Relaxed crystal structures

Sr7CaRh8Te8O48 (C2), relaxed in r2SCAN:
{"group": "C2", "cell": {"a": 14.915, "b": 17.983, "c": 10.439, "beta": 134.15}, "sites": [["Sr", "2a", 0, 0, 0], ["Sr", "2a", 0, 0.4996, 0], ["Sr", "2b", 0, 0.0002, 0.5], ["Sr", "4c", 0.0001, 0.7516, 0.753], ["Sr", "4c", 0.001, 0.2472, 0.7552], ["Ca", "2b", 0, 0.4997, 0.5], ["Rh", "4c", 0.2442, 0.5842, 0.9944], ["Rh", "4c", 0.2474, 0.3358, 0.7493], ["Rh", "4c", 0.2484, 0.5817, 0.4952], ["Rh", "4c", 0.2497, 0.3311, 0.2528], ["Te", "4c", 0.2406, 0.4156, 0.4921], ["Te", "4c", 0.2421, 0.6637, 0.7409], ["Te", "4c", 0.2477, 0.1674, 0.7474], ["Te", "4c", 0.2493, 0.4163, 0.0022], ["O", "4c", 0.1412, 0.5908, 0.7276], ["O", "4c", 0.1438, 0.6538, 0.9926], ["O", "4c", 0.1455, 0.4065, 0.7403], ["O", "4c", 0.1445, 0.4969, 0.465], ["O", "4c", 0.1455, 0.3411, 0.4846], ["O", "4c", 0.1459, 0.4082, 0.2426], ["O", "4c", 0.1457, 0.4963, 0.9595], ["O", "4c", 0.1468, 0.1569, 0.4957], ["O", "4c", 0.1472, 0.5952, 0.243], ["O", "4c", 0.1467, 0.7461, 0.7118], ["O", "4c", 0.1487, 0.2473, 0.2049], ["O", "4c", 0.1494, 0.3428, 0.9894], ["O", "4c", 0.1495, 0.8456, 0.9888], ["O", "4c", 0.15, 0.6602, 0.4922], ["O", "4c", 0.1504, 0.7479, 0.2123], ["O", "4c", 0.1501, 0.9082, 0.7455], ["O", "4c", 0.1514, 0.094, 0.2419], ["O", "4c", 0.1506, 0.2474, 0.7206], ["O", "4c", 0.1507, 0.8453, 0.4948], ["O", "4c", 0.1509, 0.9042, 0.248], ["O", "4c", 0.1515, 0.9979, 0.4598], ["O", "4c", 0.1525, 0.0928, 0.7428], ["O", "4c", 0.1536, 0.153, 0.0005], ["O", "4c", 0.1541, 0.9977, 0.97]]}

BaSr7Rh8Te8O48 (C2), relaxed in r2SCAN:
{"group": "C2", "cell": {"a": 15.078, "b": 18.022, "c": 10.447, "beta": 133.71}, "sites": [["Ba", "2a", 0, 0, 0], ["Sr", "2a", 0, 0.5, 0], ["Sr", "2b", 0, 0.0006, 0.5], ["Sr", "2b", 0, 0.4983, 0.5], ["Sr", "4c", 0.0002, 0.7514, 0.7541], ["Sr", "4c", 0.001, 0.2474, 0.7542], ["Rh", "4c", 0.2445, 0.5848, 0.9951], ["Rh", "4c", 0.2474, 0.3349, 0.7496], ["Rh", "4c", 0.2488, 0.5819, 0.4949], ["Rh", "4c", 0.2497, 0.3314, 0.2528], ["Te", "4c", 0.2412, 0.4151, 0.4911], ["Te", "4c", 0.2415, 0.6653, 0.7401], ["Te", "4c", 0.2475, 0.1673, 0.7471], ["Te", "4c", 0.2483, 0.4161, 0.0029], ["O", "4c", 0.1445, 0.593, 0.7326], ["O", "4c", 0.1453, 0.4964, 0.9588], ["O", "4c", 0.1454, 0.6542, 0.9946], ["O", "4c", 0.1456, 0.3417, 0.4847], ["O", "4c", 0.1472, 0.4082, 0.2429], ["O", "4c", 0.1476, 0.4042, 0.7451], ["O", "4c", 0.1477, 0.7471, 0.7132], ["O", "4c", 0.1485, 0.1578, 0.4969], ["O", "4c", 0.1485, 0.497, 0.4655], ["O", "4c", 0.1488, 0.5953, 0.2438], ["O", "4c", 0.1491, 0.66, 0.4915], ["O", "4c", 0.1505, 0.3423, 0.9911], ["O", "4c", 0.1504, 0.8459, 0.989], ["O", "4c", 0.1508, 0.2481, 0.2079], ["O", "4c", 0.1518, 0.247, 0.7219], ["O", "4c", 0.1517, 0.7474, 0.2137], ["O", "4c", 0.152, 0.8448, 0.4964], ["O", "4c", 0.1522, 0.9086, 0.7463], ["O", "4c", 0.1517, 0.9979, 0.4599], ["O", "4c", 0.1531, 0.9013, 0.2527], ["O", "4c", 0.1538, 0.0926, 0.7428], ["O", "4c", 0.1542, 0.0971, 0.2472], ["O", "4c", 0.1545, 0.1536, 0.0013], ["O", "4c", 0.1575, 0.9979, 0.9687]]}
